Relaxed crystal structures

MgPtPb (F-43m), relaxed in r2SCAN:
{"group": "F-43m", "cell": {"a": 6.439}, "sites": [["Pt", "4c", 0.25, 0.25, 0.25], ["Mg", "4b", 0.5, 0.5, 0.5], ["Pb", "4a", 0, 0, 0]]}

MgPtSn (F-43m), relaxed in PBE:
{"group": "F-43m", "cell": {"a": 6.358}, "sites": [["Pt", "4c", 0.25, 0.25, 0.25], ["Mg", "4b", 0.5, 0.5, 0.5], ["Sn", "4a", 0, 0, 0]]}

PtCdSb (F-43m), relaxed in r2SCAN:
{"group": "F-43m", "cell": {"a": 6.419}, "sites": [["Pt", "4c", 0.25, 0.25, 0.25], ["Cd", "4b", 0.5, 0.5, 0.5], ["Sb", "4a", 0, 0, 0]]}

LiMgPt (F-43m), relaxed in PBE:
{"group": "F-43m", "cell": {"a": 6.131}, "sites": [["Pt", "4c", 0.25, 0.25, 0.25], ["Mg", "4b", 0.5, 0.5, 0.5], ["Li", "4a", 0, 0, 0]]}

MgPtGe (F-43m), relaxed in r2SCAN:
{"group": "F-43m", "cell": {"a": 6.039}, "sites": [["Pt", "4c", 0.25, 0.25, 0.25], ["Mg", "4b", 0.5, 0.5, 0.5], ["Ge", "4a", 0, 0, 0]]}

MgPtSn (P-62m), relaxed in r2SCAN:
{"group": "P-62m", "cell": {"a": 7.41, "c": 3.623}, "sites": [["Mg", "3f", 0.6104, 0, 0], ["Sn", "3g", 0.2777, 0, 0.5], ["Pt", "2d", "1/3", "2/3", 0.5], ["Pt", "1a", 0, 0, 0]]}

MgPtSn (P63mc), relaxed in r2SCAN:
{"group": "P6_3mc", "cell": {"a": 4.508, "c": 6.823}, "sites": [["Mg", "2a", 0, 0, 0], ["Pt", "2b", "1/3", "2/3", 0.1504], ["Sn", "2b", "1/3", "2/3", 0.7531]]}
